Relaxed structures from a DFT study of the aqueous cleavage of the Si-N bond of Si(OH)2-NH in the ring Si(OH)2NH(SiH2NH)2 (a cluster model of silicon nitride) by HF with H3O⁺; 3 further explicit waters, its parts already together

They can include metastable forms and fragments. Learned potentials proposed many of the starting structures.

The reactants' complex (1 F, 19 H, 3 N, 6 O and 3 Si atoms, charge +1, singlet), relaxed in B3LYP-D4 in a continuum of water:
32
pbc="F F F"
O 0.815 1.323 -1.499
Si -0.613 0.798 -0.94
O -1.255 -0.455 -1.731
N -1.74 2.058 -0.793
Si -1.514 3.526 0.106
N -0.537 3.007 1.442
Si -0.583 1.442 2.127
N -0.257 0.233 0.78
F 0.404 -2.361 -2.249
O 0.65 -3.075 0.029
O 2.478 -0.719 -2.022
O 2.307 -1.158 0.663
O -1.587 -2.307 1.211
H 1.516 0.656 -1.729
H -0.66 -1.218 -1.994
H -2.609 1.957 -1.321
H -2.858 4.03 0.472
H -0.773 4.595 -0.602
H 0.166 3.653 1.803
H 0.478 1.268 3.132
H -1.915 1.035 2.608
H -0.823 -0.624 0.967
H 0.727 -0.107 0.829
H -0.216 -2.865 0.495
H -1.748 -2.625 2.114
H 0.524 -2.806 -1.008
H 3.162 -0.722 -2.71
H 1.811 -1.406 -2.272
H 2.64 -0.964 -0.246
H 3.081 -1.258 1.237
H -2.403 -2.495 0.718
H 1.331 -2.417 0.384

The products' complex (1 F, 19 H, 3 N, 6 O and 3 Si atoms, charge +1, singlet), relaxed in B3LYP-D4 in a continuum of water:
32
pbc="F F F"
O -1.065 -2.399 0.323
Si -0.215 -1.588 1.446
O -0.997 -0.28 2.035
N 1.331 -1.2 0.864
Si 2.052 -1.621 -0.651
N 1.211 -0.954 -2.024
Si 0.981 0.676 -2.442
N -0.468 1.361 -1.536
F -0.128 -2.619 2.688
O -3.577 0.243 1.051
O 0.136 1.968 1.181
O 2.695 1.346 1.858
O -2.435 -0.662 -1.231
H -1.568 -1.858 -0.341
H -0.624 0.611 1.777
H 1.857 -0.494 1.393
H 2.052 -3.083 -0.867
H 3.423 -1.068 -0.605
H 0.657 -1.629 -2.557
H 2.106 1.51 -1.985
H 0.626 0.854 -3.86
H -0.84 2.214 -1.974
H 1.089 1.861 1.43
H -3.022 -0.333 -0.502
H -4.258 -0.315 1.457
H -2.748 0.029 1.535
H -1.253 0.667 -1.493
H -0.144 2.829 1.527
H 3.398 1.641 1.259
H 2.988 1.62 2.742
H -3.018 -0.938 -1.954
H -0.238 1.612 -0.545

An intermediate (1 F, 19 H, 3 N, 6 O and 3 Si atoms, charge +1, singlet), relaxed in B3LYP-D4 in a continuum of water:
32
pbc="F F F"
O -1.035 -2.738 0.193
Si -0.729 -1.279 -0.522
O -1.776 -0.059 -0.828
N 1.068 -0.926 -0.824
Si 2.238 -2.132 -0.104
N 1.989 -1.996 1.582
Si 0.571 -1.61 2.476
N -0.434 -0.623 1.35
F -0.86 -1.881 -2.085
O -1.029 1.697 -2.866
O -0.362 3.304 -0.777
O -2.195 2.002 0.809
O 1.324 1.553 0.447
H -0.223 4.241 -0.977
H -1.977 0.654 -0.159
H 1.303 0.033 -0.458
H 3.603 -1.719 -0.47
H 1.864 -3.415 -0.728
H 2.838 -2.088 2.147
H 0.945 -0.775 3.636
H -0.26 -2.748 2.906
H -0.04 0.332 1.302
H -3.091 2.364 0.737
H -1.37 -0.508 1.76
H -1.214 -3.473 -0.413
H -0.591 2.859 -1.633
H 0.83 2.287 0.007
H -1.399 1.011 -2.265
H 1.215 -0.883 -1.842
H -1.617 2.633 0.319
H -1.769 1.967 -3.431
H 2.183 1.916 0.708

An intermediate (1 F, 19 H, 3 N, 6 O and 3 Si atoms, charge +1, singlet), relaxed in B3LYP-D4 in a continuum of water:
32
pbc="F F F"
O 1.353 1.719 -0.602
Si 0.731 1.49 0.946
O -0.933 1.276 1.095
N 0.781 -0.457 0.497
Si 0.666 -1.65 1.847
N 2.124 -1.44 2.709
Si 2.84 0.11 2.995
N 1.765 1.279 2.318
F 0.594 3.172 1.216
O -1.528 -1.098 -2.313
O -2.655 -0.416 -0.125
O -3.219 -0.91 -4.273
O 0.432 0.454 -2.828
H -2.774 -1.177 0.466
H -1.408 2.087 1.33
H 0.033 -0.61 -0.189
H -0.571 -1.297 2.569
H 0.581 -3.017 1.295
H 2.685 -2.272 2.895
H 4.202 0.119 2.398
H 2.989 0.432 4.436
H 1.827 2.157 2.837
H -3.723 -1.728 -4.416
H 0.177 1.142 -3.463
H -2.207 -1.023 -3.066
H -1.984 -0.826 -1.427
H -2.058 0.207 0.364
H 1.504 2.65 -0.827
H 1.647 -0.636 -0.026
H -3.892 -0.226 -4.122
H -0.749 -0.448 -2.507
H 0.768 0.939 -2.031

An intermediate (1 F, 19 H, 3 N, 6 O and 3 Si atoms, charge +1, singlet), relaxed in B3LYP-D4 in a continuum of water:
32
pbc="F F F"
O -0.146 0.622 1.806
Si 0.84 1.326 0.617
O 2.365 0.632 0.426
N 0.242 2.561 -0.436
Si -0.837 2.735 -1.774
N -0.604 1.344 -2.775
Si 0.439 0.06 -2.348
N 0.203 -0.124 -0.572
F 1.444 2.479 1.726
O 0.178 -1.918 2.305
O -1.412 -3.021 0.657
O -2.653 -0.775 -0.289
O 2.571 -1.986 1.371
H -0.151 1.115 2.642
H 3.07 1.129 0.868
H 0.54 3.478 -0.097
H -2.271 2.812 -1.388
H -0.495 4.012 -2.45
H -1.261 1.185 -3.54
H 0.031 -1.185 -3.03
H 1.881 0.312 -2.54
H 0.648 -0.988 -0.243
H -0.809 -0.275 -0.409
H -0.462 -2.413 1.655
H 3.263 -2.057 2.048
H -0.007 -0.928 2.181
H -1.958 -2.274 0.305
H -2.038 -3.638 1.067
H -3.164 -0.82 -1.113
H -3.219 -0.293 0.335
H 2.631 -1.063 1.025
H 1.143 -2.042 1.972
